Relaxed structures: P-4m2 AlGaAs2(100) [zincblende (110)] on P21/c Ba3As14(010)

3 cells of AlGaAs2(100) on 1 of Ba3As14(010), with [01-1] along [100]; the film is strained by +2.8% and −0.9% in the plane and −0.2% along its normal. The learned potential PET-MAD placed the film on the substrate, for up to three pairs of terminations. DFT then relaxed up to 6 Å on each side of the interface, with the rest of the substrate held and the rest of the film rigid, and the same atoms of each slab alone.

The interface (18 Al, 92 As, 12 Ba and 18 Ga atoms), relaxed in r2SCAN+rVV10:
140
Lattice="6.8782 0 0 -0.0321 10.0673 0 0 0 64.8" pbc="T T F"
As 1.077 8.619 6.585
As 2.746 7.128 7.533
As 1.454 5.113 7.965
As 6.264 8.39 8.208
Ba 1.793 0.874 8.741
As 6.52 6.113 9.13
As 2.905 8.13 9.779
As 0.6 8.009 10.432
As 6.079 1.896 10.48
Ba 3.466 5.042 10.607
As 3.862 1.777 11.322
As 0.4 3.762 11.606
As 0.667 1.395 12.459
Ba 4.742 8.783 12.64
As 5.676 4.774 13.058
As 4.279 2.815 13.495
As 2.549 6.353 13.54
As 6.004 1.319 14.31
As 0.823 7.849 14.354
As 2.221 9.808 14.791
Ba 1.319 3.749 15.209
As 4.092 6.428 15.391
As 3.797 8.79 16.267
As 0.427 6.801 16.528
Ba 0 0 17.345
As 4.18 3.163 17.296
As 2.666 6.904 17.394
As 6.419 3.266 18.162
As 3.049 1.278 18.423
As 2.754 3.639 19.299
Ba 5.527 6.318 19.481
As 4.625 0.26 19.899
As 6.023 2.218 20.336
As 0.842 8.748 20.38
As 4.297 3.714 21.15
As 2.567 7.252 21.195
As 1.17 5.293 21.632
Ba 2.104 1.285 22.05
As 6.177 8.673 22.232
As 6.472 6.311 23.107
As 2.964 8.3 23.369
As 6.121 1.871 24.136
Ba 3.423 5.034 24.186
As 0.725 8.197 24.235
As 3.882 1.768 25.003
As 0.374 3.756 25.264
As 0.669 1.394 26.14
Ba 4.742 8.783 26.322
As 5.676 4.774 26.739
As 4.279 2.815 27.177
As 2.549 6.353 27.221
As 6.004 1.319 27.991
As 0.823 7.849 28.035
As 2.221 9.808 28.473
Ba 1.228 3.827 28.927
As 4.088 6.382 29.065
As 3.809 8.738 29.93
As 0.422 6.88 30.243
As 3.754 2.507 30.802
Ba 6.851 0.123 30.945
As 2.668 6.874 31.066
As 5.9 3.28 31.542
As 3.003 0.725 32.389
As 2.243 3.032 32.696
Ba 5.462 6.366 33.16
As 4.971 0.294 33.705
As 5.812 2.593 33.883
As 3.749 3.939 34.298
As 1.923 0.981 35.924
As 0.005 4.64 35.956
As 4.375 7.717 35.985
Al 4.193 0.12 36.139
Al 2.194 3.405 36.218
Al 6.515 6.879 36.737
As 5.569 1.146 37.964
Ga 5.683 3.657 37.972
Ga 1.025 0.368 38.055
As 3.363 4.444 38.108
Ga 3.36 6.911 38.081
As 1.125 7.953 38.224
Al 4.5 0.306 40.035
As 6.791 4.471 40.043
As 2.188 1.146 40.079
Al 2.215 3.613 40.099
Al 6.781 6.96 40.117
As 4.493 7.857 40.064
Ga 1.07 0.283 42.068
As 5.646 1.144 42.068
Ga 5.645 3.638 42.068
As 3.343 4.5 42.068
Ga 3.342 6.994 42.068
As 1.04 7.856 42.068
Al 4.519 0.267 44.062
As 2.229 1.133 44.062
Al 2.216 3.623 44.062
As 6.804 4.489 44.062
Al 6.79 6.978 44.062
As 4.5 7.844 44.062
Ga 1.07 0.283 46.055
As 5.646 1.144 46.055
Ga 5.645 3.638 46.055
As 3.343 4.5 46.055
Ga 3.342 6.994 46.055
As 1.04 7.856 46.055
Al 4.519 0.267 48.049
As 2.229 1.133 48.049
Al 2.216 3.623 48.049
As 6.804 4.489 48.049
Al 6.79 6.978 48.049
As 4.5 7.844 48.049
Ga 1.07 0.283 50.042
As 5.646 1.144 50.042
Ga 5.645 3.638 50.042
As 3.343 4.5 50.042
Ga 3.342 6.994 50.042
As 1.04 7.856 50.042
Al 4.519 0.267 52.036
As 2.229 1.133 52.036
Al 2.216 3.623 52.036
As 6.804 4.489 52.036
Al 6.79 6.978 52.036
As 4.5 7.844 52.036
Ga 1.066 0.258 54.01
As 5.632 1.111 54.049
Ga 5.641 3.614 54.01
As 3.328 4.467 54.049
Ga 3.338 6.969 54.01
As 1.025 7.823 54.049
As 2.236 1.139 56.005
As 6.811 4.495 56.005
As 4.507 7.851 56.005
Al 4.528 0.271 56.114
Al 2.224 3.627 56.114
Al 6.799 6.983 56.114
Ga 0.741 0.025 57.555
Ga 5.316 3.381 57.555
Ga 3.012 6.737 57.555
As 5.521 1.041 58.235
As 3.217 4.397 58.235
As 0.914 7.753 58.235

The strained slab of P-4m2 AlGaAs2(100) [zincblende (110)] alone (18 Al, 36 As and 18 Ga atoms), relaxed in r2SCAN+rVV10:
72
Lattice="6.8782 0 0 -0.0321 10.0673 0 0 0 35.84" pbc="T T F"
As 2.058 1.041 6.733
As 6.633 4.397 6.733
As 4.329 7.753 6.733
Al 4.163 0.03 7.383
Al 1.86 3.385 7.383
Al 6.435 6.742 7.383
Ga 1.078 0.277 8.868
As 5.648 1.135 8.949
Ga 5.653 3.633 8.868
As 3.345 4.491 8.949
Ga 3.35 6.988 8.868
As 1.041 7.847 8.949
As 2.192 1.114 10.922
As 6.767 4.47 10.922
As 4.464 7.826 10.922
Al 4.5 0.254 10.952
Al 2.196 3.61 10.952
Al 6.771 6.965 10.952
Ga 1.061 0.267 12.934
As 5.637 1.128 12.934
Ga 5.636 3.623 12.934
As 3.334 4.484 12.934
Ga 3.333 6.978 12.934
As 1.03 7.84 12.934
Al 4.51 0.251 14.927
As 2.22 1.117 14.927
Al 2.206 3.607 14.927
As 6.795 4.473 14.927
Al 6.781 6.962 14.927
As 4.491 7.828 14.927
Ga 1.061 0.267 16.921
As 5.637 1.128 16.921
Ga 5.636 3.623 16.921
As 3.334 4.484 16.921
Ga 3.333 6.978 16.921
As 1.03 7.84 16.921
Al 4.51 0.251 18.915
As 2.22 1.117 18.914
Al 2.206 3.607 18.915
As 6.795 4.473 18.914
Al 6.781 6.962 18.915
As 4.491 7.828 18.914
Ga 1.061 0.267 20.908
As 5.637 1.128 20.908
Ga 5.636 3.623 20.908
As 3.334 4.484 20.908
Ga 3.333 6.978 20.908
As 1.03 7.84 20.908
Al 4.51 0.251 22.901
As 2.22 1.117 22.901
Al 2.206 3.607 22.901
As 6.795 4.473 22.901
Al 6.781 6.962 22.901
As 4.491 7.828 22.901
Ga 1.057 0.242 24.875
As 5.622 1.095 24.914
Ga 5.632 3.598 24.875
As 3.319 4.451 24.914
Ga 3.329 6.954 24.875
As 1.016 7.807 24.914
As 2.227 1.124 26.87
As 6.802 4.479 26.87
As 4.498 7.835 26.87
Al 4.519 0.256 26.979
Al 2.215 3.611 26.979
Al 6.79 6.967 26.979
Ga 0.732 0.009 28.421
Ga 5.307 3.365 28.421
Ga 3.003 6.721 28.421
As 5.512 1.025 29.1
As 3.208 4.381 29.1
As 0.905 7.737 29.1

The interface (18 Al, 92 As, 12 Ba and 18 Ga atoms), relaxed in r2SCAN+rVV10:
140
Lattice="6.8782 0 0 -0.0321 10.0673 0 0 0 64.8" pbc="T T F"
As 1.077 8.619 6.599
As 2.746 7.128 7.546
As 1.454 5.113 7.978
As 6.264 8.39 8.222
Ba 1.793 0.874 8.755
As 6.52 6.113 9.144
As 2.905 8.13 9.793
As 0.6 8.009 10.446
As 6.079 1.896 10.494
Ba 3.466 5.042 10.62
As 3.862 1.777 11.336
As 0.4 3.762 11.62
As 0.667 1.395 12.473
Ba 4.742 8.783 12.654
As 5.676 4.774 13.072
As 4.279 2.815 13.509
As 2.549 6.353 13.554
As 6.004 1.319 14.323
As 0.823 7.849 14.368
As 2.221 9.808 14.805
Ba 1.319 3.749 15.223
As 4.092 6.428 15.405
As 3.797 8.79 16.28
As 0.427 6.801 16.542
As 4.18 3.163 17.309
Ba 0 0 17.359
As 2.666 6.904 17.408
As 6.419 3.266 18.176
As 3.049 1.278 18.437
As 2.754 3.639 19.313
Ba 5.527 6.318 19.495
As 4.625 0.26 19.913
As 6.023 2.218 20.35
As 0.842 8.748 20.394
As 4.297 3.714 21.164
As 2.567 7.252 21.209
As 1.17 5.293 21.646
Ba 2.104 1.285 22.064
As 6.177 8.673 22.245
As 6.472 6.311 23.121
As 2.964 8.3 23.382
As 6.121 1.871 24.15
Ba 3.423 5.034 24.2
As 0.725 8.197 24.249
As 3.882 1.768 25.017
As 0.374 3.756 25.278
As 0.669 1.394 26.154
Ba 4.742 8.783 26.335
As 5.676 4.774 26.753
As 4.279 2.815 27.19
As 2.549 6.353 27.235
As 6.004 1.319 28.005
As 0.823 7.849 28.049
As 2.221 9.808 28.486
Ba 1.226 3.829 28.941
As 4.089 6.383 29.078
As 3.811 8.739 29.942
As 0.425 6.883 30.259
As 3.746 2.506 30.81
Ba 6.847 0.13 30.961
As 2.671 6.876 31.08
As 5.892 3.283 31.552
As 2.998 0.725 32.395
As 2.23 3.031 32.698
Ba 5.474 6.36 33.164
As 4.955 0.296 33.725
As 5.788 2.588 33.889
As 3.729 3.942 34.307
As 1.886 0.975 35.91
As 6.844 4.637 35.937
As 4.358 7.709 35.984
Ga 4.155 0.116 36.171
Ga 2.172 3.398 36.238
Ga 6.51 6.884 36.731
Al 5.662 3.67 37.946
Al 0.992 0.359 38.047
As 5.55 1.162 37.962
As 3.343 4.455 38.112
Al 3.33 6.922 38.064
As 1.104 7.959 38.229
Ga 4.465 0.323 40.026
As 6.75 4.474 40.029
As 2.147 1.157 40.066
Ga 2.18 3.625 40.092
Ga 6.731 6.964 40.12
As 4.446 7.868 40.051
Al 1.038 0.284 42.057
As 5.626 1.15 42.056
Al 5.612 3.64 42.057
As 3.322 4.506 42.056
Al 3.309 6.996 42.057
As 1.019 7.862 42.056
As 2.165 1.162 44.05
As 6.74 4.518 44.05
As 4.436 7.873 44.05
Ga 4.467 0.3 44.05
Ga 2.164 3.656 44.05
Ga 6.739 7.012 44.05
Al 1.038 0.284 46.044
As 5.626 1.15 46.044
Al 5.612 3.64 46.044
As 3.322 4.506 46.044
Al 3.309 6.996 46.044
As 1.019 7.862 46.044
Ga 4.467 0.3 48.037
As 2.165 1.162 48.037
Ga 2.164 3.656 48.037
As 6.74 4.518 48.037
Ga 6.739 7.012 48.037
As 4.436 7.873 48.037
Al 1.038 0.284 50.031
As 5.626 1.15 50.031
Al 5.612 3.64 50.031
As 3.322 4.506 50.031
Al 3.309 6.996 50.031
As 1.019 7.862 50.031
Ga 4.467 0.3 52.024
As 2.165 1.162 52.024
Ga 2.164 3.656 52.024
As 6.74 4.518 52.024
Ga 6.739 7.012 52.024
As 4.436 7.873 52.024
Al 1.024 0.285 54.005
As 5.603 1.149 54.028
Al 5.599 3.641 54.005
As 3.3 4.504 54.028
Al 3.296 6.997 54.005
As 0.996 7.86 54.028
As 2.176 1.164 56.003
As 6.751 4.52 56.003
As 4.448 7.875 56.003
Ga 4.484 0.307 56.085
Ga 2.181 3.663 56.085
Ga 6.756 7.019 56.085
Al 0.692 0.067 57.577
Al 5.267 3.423 57.577
Al 2.964 6.779 57.577
As 5.463 1.075 58.219
As 3.159 4.431 58.219
As 0.856 7.787 58.219

The strained slab of P-4m2 AlGaAs2(100) [zincblende (110)] alone (18 Al, 36 As and 18 Ga atoms), relaxed in r2SCAN+rVV10:
72
Lattice="6.8782 0 0 -0.0321 10.0673 0 0 0 35.84" pbc="T T F"
As 2.04 1.056 6.746
As 6.614 4.412 6.747
As 4.311 7.768 6.747
Ga 4.139 0.04 7.426
Ga 1.835 3.396 7.426
Ga 6.41 6.752 7.426
Al 1.047 0.288 8.866
Al 5.622 3.644 8.866
Al 3.318 7 8.866
As 5.632 1.158 8.969
As 3.328 4.513 8.969
As 1.025 7.869 8.969
As 2.151 1.131 10.921
As 6.726 4.487 10.921
As 4.423 7.843 10.921
Ga 4.462 0.273 10.964
Ga 2.159 3.629 10.964
Ga 6.734 6.985 10.963
Al 1.034 0.279 12.936
As 5.622 1.145 12.936
Al 5.609 3.634 12.936
As 3.319 4.5 12.936
Al 3.305 6.99 12.936
As 1.015 7.856 12.936
Ga 4.463 0.294 14.93
As 2.161 1.156 14.93
Ga 2.16 3.65 14.93
As 6.736 4.512 14.93
Ga 6.735 7.006 14.93
As 4.433 7.867 14.93
Al 1.034 0.279 16.923
As 5.622 1.145 16.923
Al 5.609 3.634 16.923
As 3.319 4.5 16.923
Al 3.305 6.99 16.923
As 1.015 7.856 16.923
Ga 4.463 0.294 18.917
As 2.161 1.156 18.916
Ga 2.16 3.65 18.917
As 6.736 4.512 18.916
Ga 6.735 7.006 18.917
As 4.433 7.867 18.916
Al 1.034 0.279 20.91
As 5.622 1.145 20.91
Al 5.609 3.634 20.91
As 3.319 4.5 20.91
Al 3.305 6.99 20.91
As 1.015 7.856 20.91
Ga 4.463 0.294 22.904
As 2.161 1.156 22.904
Ga 2.16 3.65 22.904
As 6.736 4.512 22.904
Ga 6.735 7.006 22.904
As 4.433 7.867 22.904
Al 1.021 0.279 24.885
As 5.599 1.143 24.907
Al 5.595 3.635 24.885
As 3.296 4.499 24.907
Al 3.292 6.991 24.885
As 0.992 7.854 24.907
As 2.172 1.158 26.882
As 6.747 4.514 26.882
As 4.444 7.87 26.882
Ga 4.481 0.302 26.964
Ga 2.177 3.657 26.964
Ga 6.752 7.013 26.964
Al 0.688 0.061 28.457
Al 5.263 3.417 28.457
Al 2.96 6.773 28.457
As 5.459 1.07 29.098
As 3.156 4.425 29.098
As 0.852 7.781 29.098
